Relaxed structures from a DFT study of gaseous AlH3(C2H4); name: (ethylene)trihydridoaluminium

They can include metastable forms and fragments. An ion may have rearranged or come apart. Learned potentials proposed many of the starting structures.

The neutral form of AlH3(C2H4) (1 Al, 2 C and 7 H atoms, singlet), relaxed in ωB97X-D3(BJ):
10
pbc="F F F"
Al -0.258 1.358 -0.391
H 1.263 1.742 -0.647
H -0.952 1.813 0.965
H -1.186 1.013 -1.635
C 0.244 -0.784 0.919
C 0.127 -1.175 -0.354
H -0.579 -0.876 1.619
H 1.177 -0.385 1.305
H 0.961 -1.106 -1.046
H -0.795 -1.599 -0.735

The cation of AlH3(C2H4) (1 Al, 2 C and 7 H atoms, charge +1, doublet), relaxed in ωB97X-D3(BJ):
10
pbc="F F F"
Al 0.172 1.849 -0.477
H 1.454 1.635 -1.379
H 0.588 0.614 1.195
H -1.722 -0.061 0.123
C 0.38 -0.384 0.73
C -0.781 -0.446 -0.277
H 0.119 -0.969 1.612
H 1.316 -0.756 0.313
H -0.583 0.007 -1.278
H -0.944 -1.487 -0.562

The anion of AlH3(C2H4) (1 Al, 2 C and 7 H atoms, charge -1, doublet), relaxed in ωB97X-D3(BJ):
10
pbc="F F F"
Al 0.683 0.957 -0.656
H 0.058 1.94 -1.82
H 1.202 1.848 0.619
H 1.896 0.046 -1.276
C -0.319 -1.189 1.006
C -0.835 -0.293 -0.023
H -0.167 -0.819 2.017
H 0.289 -2.045 0.721
H -1.177 -0.816 -0.924
H -1.63 0.371 0.336

The neutral form of AlH2(C2H4) (1 Al, 2 C and 6 H atoms, doublet), relaxed in ωB97X-D3(BJ):
9
pbc="F F F"
Al 0.402 -1.009 -0.608
H -0.687 -1.927 -1.291
H 1.96 -1.268 -0.633
C -0.181 0.978 -0.245
C -0.292 0.208 0.959
H 0.666 1.643 -0.379
H -1.074 1.211 -0.816
H -1.268 -0.133 1.289
H 0.473 0.296 1.725

The cation of AlH2(C2H4) (1 Al, 2 C and 6 H atoms, charge +1, singlet), relaxed in ωB97X-D3(BJ):
9
pbc="F F F"
Al 0.469 -0.933 -0.976
H 0.01 -0.441 -2.375
H 1.246 -2.059 -0.24
C -0.561 0.925 0.092
C 0.004 0.184 1.068
H -0.03 1.751 -0.377
H -1.596 0.778 -0.209
H -0.554 -0.589 1.592
H 1.012 0.384 1.426

The anion of AlH2(C2H4) (1 Al, 2 C and 6 H atoms, charge -1, singlet), relaxed in ωB97X-D3(BJ):
9
pbc="F F F"
Al 0.393 -0.977 -0.584
H -0.593 -2.022 -1.351
H 1.966 -1.389 -0.684
C -0.13 0.913 -0.367
C -0.265 0.07 0.953
H 0.601 1.723 -0.306
H -1.08 1.299 -0.746
H -1.289 -0.014 1.327
H 0.397 0.397 1.759
